Relaxed surfaces of HfScSn (P63/mmc)

Miller indices refer to the conventional cell with roughly a = 5.0 Å, c = 6.2 Å. A slab's termination, or an adsorbate's site, needn't be the most stable one. Unless it was free, the lattice is the bulk crystal's, which may come from another functional.

A (11-20) slab (10 Hf, 10 Sc and 10 Sn atoms, net moment 8.9 μB), relaxed in r2SCAN:
30
Lattice="5.9832 0 0 0 8.6693 0 0 0 25.0105" pbc="T T F"
Sn 4.487 2.656 7.308
Sn 1.496 6.013 7.308
Sc 1.496 3.039 7.37
Sc 4.487 5.63 7.37
Hf 0 0 7.724
Hf 2.992 0 7.724
Hf 0 4.335 9.914
Hf 2.992 4.335 9.914
Sn 1.496 1.502 9.972
Sn 4.487 7.167 9.972
Sc 4.487 1.449 10.054
Sc 1.496 7.221 10.054
Hf 0 0 12.505
Hf 2.992 0 12.505
Sc 1.496 2.881 12.505
Sn 4.487 2.928 12.505
Sn 1.496 5.742 12.505
Sc 4.487 5.788 12.505
Sc 4.487 1.449 14.956
Sn 1.496 1.502 15.039
Sc 1.496 7.221 14.956
Sn 4.487 7.167 15.039
Hf 0 4.335 15.096
Hf 2.992 4.335 15.096
Hf 0 0 17.286
Hf 2.992 0 17.286
Sc 1.496 3.039 17.64
Sc 4.487 5.63 17.64
Sn 4.487 2.656 17.702
Sn 1.496 6.013 17.702

A (10-10) slab (6 Hf, 6 Sc and 6 Sn atoms, net moment 1.7 μB), relaxed in r2SCAN:
18
Lattice="5.0052 0 0 0 5.9832 0 0 0 26.5591" pbc="T T F"
Sc 0 1.496 7.377
Sn 0 4.487 7.521
Hf 2.503 0.051 8.943
Hf 2.503 2.941 8.943
Sn 0 1.496 10.326
Sc 0 4.487 10.428
Sc 2.503 1.496 11.812
Sn 2.503 4.487 11.859
Hf 0 0 13.28
Hf 0 2.992 13.28
Sn 2.503 1.496 14.7
Sc 2.503 4.487 14.747
Sc 0 1.496 16.131
Sn 0 4.487 16.233
Hf 2.503 3.042 17.616
Hf 2.503 5.932 17.616
Sn 0 1.496 19.038
Sc 0 4.487 19.182

A (21-30) slab (14 Hf, 14 Sc and 14 Sn atoms, net moment 6 μB), relaxed in r2SCAN:
42
Lattice="5.9832 0 0 0 13.2426 0 0 0 25.9223" pbc="T T F"
Sc 1.496 12.4 7.46
Sn 4.487 12.326 7.586
Hf 2.993 9.609 8.253
Hf 5.982 9.609 8.253
Sc 4.487 6.522 8.43
Sn 1.496 6.865 8.4
Sc 1.496 3.915 8.841
Sn 4.487 3.612 9.041
Hf 0.028 0.942 9.695
Hf 2.963 0.942 9.695
Sn 1.496 11.438 10.281
Sc 4.487 11.371 10.383
Sn 4.487 8.455 10.741
Sc 1.496 8.557 10.835
Hf 0.037 5.661 11.16
Hf 2.954 5.661 11.16
Sn 1.496 2.911 11.675
Sc 4.487 2.935 11.941
Sc 1.496 0.102 12.472
Sn 4.487 0.116 12.45
Hf 0 10.405 12.961
Hf 2.992 10.405 12.961
Sn 1.496 7.451 13.472
Sc 4.487 7.465 13.45
Sc 1.496 4.632 13.982
Sn 4.487 4.656 14.247
Hf 3.029 1.906 14.763
Hf 5.946 1.906 14.763
Sc 4.487 12.253 15.087
Sn 1.496 12.355 15.182
Sc 1.496 9.439 15.539
Sn 4.487 9.372 15.641
Hf 3.02 6.625 16.228
Hf 5.955 6.625 16.228
Sn 1.496 3.955 16.882
Sc 4.487 3.653 17.082
Sn 4.487 0.702 17.523
Sc 1.496 1.046 17.492
Hf 0.001 11.2 17.67
Hf 2.991 11.2 17.67
Sn 1.496 8.484 18.336
Sc 4.487 8.41 18.462

A (10-12) slab (10 Hf, 10 Sc and 10 Sn atoms, net moment 4.8 μB), relaxed in r2SCAN:
30
Lattice="5.0052 0 0 0 10.5336 0 0 0 25.6693" pbc="T T F"
Sc 2.503 1.556 7.447
Sn 0 6.609 7.465
Hf 2.503 8.662 8.019
Sn 0 0.139 8.129
Hf 0 3.447 8.084
Sc 2.503 5.464 8.256
Sc 0 8.359 9.943
Sn 2.503 3.09 9.97
Hf 2.503 10.414 10.285
Hf 0 5.073 10.417
Sc 0 1.872 10.769
Sn 2.503 7.125 10.772
Sn 0 10.042 12.398
Sc 2.503 4.755 12.46
Hf 2.503 1.53 12.835
Hf 0 6.797 12.835
Sc 2.503 8.839 13.209
Sn 0 3.552 13.272
Sc 0 1.188 14.901
Sn 2.503 6.469 14.897
Hf 0 8.521 15.252
Hf 2.503 3.18 15.384
Sc 0 5.235 15.726
Sn 2.503 10.504 15.699
Sc 2.503 8.13 17.414
Sn 0 2.922 17.54
Hf 0 10.147 17.585
Hf 2.503 4.932 17.651
Sc 2.503 1.505 18.222
Sn 0 6.985 18.204
